Relaxed crystal structures

KScBr4 (Pmmn), relaxed in r2SCAN:
{"group": "Pmmn", "origin": 2, "cell": {"a": 3.91, "b": 13.215, "c": 7.848}, "sites": [["K", "2a", 0.25, 0.25, 0.3934], ["Sc", "2b", 0.25, 0.75, 0.1227], ["Br", "4e", 0.25, 0.1259, 1.0176], ["Br", "4e", 0.25, 0.6165, 0.3643]]}

KScBr4 (P2/c), relaxed in r2SCAN:
{"group": "P2/c", "cell": {"a": 7.213, "b": 8.308, "c": 6.993, "beta": 91.65}, "sites": [["K", "2f", 0.5, 0.6602, 0.25], ["Sc", "2e", 0, 0.1414, 0.25], ["Br", "4g", 0.2018, 0.0965, 0.9368], ["Br", "4g", 0.2304, 0.353, 0.3752]]}

KScBr4 (I41/a), relaxed in r2SCAN:
{"group": "I4_1/a", "origin": 2, "cell": {"a": 7.266, "c": 16.259}, "sites": [["K", "4b", 0, 0.25, 0.625], ["Sc", "4a", 0, 0.25, 0.125], ["Br", "16f", 0.1512, 0.0018, 0.2079]]}

KScBr4 (P21/c), relaxed in r2SCAN:
{"group": "P2_1/c", "cell": {"a": 8.259, "b": 6.934, "c": 7.335, "beta": 106.24}, "sites": [["K", "2d", 0.5, 0.5, 0], ["Sc", "2a", 0, 0, 0], ["Br", "4e", 0.3076, 0.1143, 0.064], ["Br", "4e", 0.9095, 0.3256, 0.1573]]}

KScBr4 (C2/c), relaxed in r2SCAN:
{"group": "C2/c", "cell": {"a": 7.066, "b": 18.241, "c": 6.698, "beta": 84.92}, "sites": [["K", "4e", 0, 0.3146, 0.25], ["Sc", "4e", 0, 0.0633, 0.25], ["Br", "8f", 0.2125, 0.0456, 0.9039], ["Br", "8f", 0.2307, 0.161, 0.359]]}

NaScBr4 (P2/c), relaxed in r2SCAN:
{"group": "P2/c", "cell": {"a": 6.58, "b": 7.935, "c": 6.889, "beta": 92.81}, "sites": [["Na", "2f", 0.5, 0.6451, 0.25], ["Sc", "2e", 0, 0.1443, 0.25], ["Br", "4g", 0.2235, 0.1053, 0.9376], ["Br", "4g", 0.2441, 0.3663, 0.3985]]}

NaScBr4 (C2/c), relaxed in r2SCAN:
{"group": "C2/c", "cell": {"a": 6.48, "b": 17.708, "c": 6.779, "beta": 91.26}, "sites": [["Na", "4e", 0, 0.3039, 0.25], ["Sc", "4e", 0, 0.0594, 0.25], ["Br", "8f", 0.2295, 0.0507, 0.9261], ["Br", "8f", 0.2463, 0.1615, 0.3855]]}

KScBr4 (C2/c), relaxed in r2SCAN:
{"group": "I2/c", "cell": {"a": 8.301, "b": 15.158, "c": 6.7, "beta": 99.3}, "sites": [["K", "4e", 0, 0.3475, 0.75], ["Sc", "4e", 0, 0.0785, 0.25], ["Br", "8f", 0.195, 0.0489, 0.9755], ["Br", "8f", 0.1617, 0.197, 0.4665]]}

KScBr4 (P-1), relaxed in r2SCAN:
{"group": "P-1", "cell": {"a": 7.683, "b": 9.713, "c": 6.625, "alpha": 80.54, "beta": 113.01, "gamma": 69.43}, "sites": [["K", "2i", 0.2685, 0.36, 0.9074], ["Sc", "2i", 0.9709, 0.1291, 0.2075], ["Br", "2i", 0.2183, 0.0374, 0.0146], ["Br", "2i", 0.2574, 0.8512, 0.5757], ["Br", "2i", 0.1617, 0.2844, 0.3928], ["Br", "2i", 0.3253, 0.6238, 0.1466]]}

KScBr4 (Cmc21), relaxed in r2SCAN:
{"group": "Cmc2_1", "cell": {"a": 5.372, "b": 19.885, "c": 7.469}, "sites": [["K", "4a", 0, 0.157, 0.172], ["Sc", "4a", 0, 0.4079, 0.2327], ["Br", "4a", 0, 0.2998, 0.4245], ["Br", "4a", 0, 0.3422, 0.9436], ["Br", "4a", 0, 0.4721, 0.5652], ["Br", "4a", 0, 0.9179, 0.2479]]}
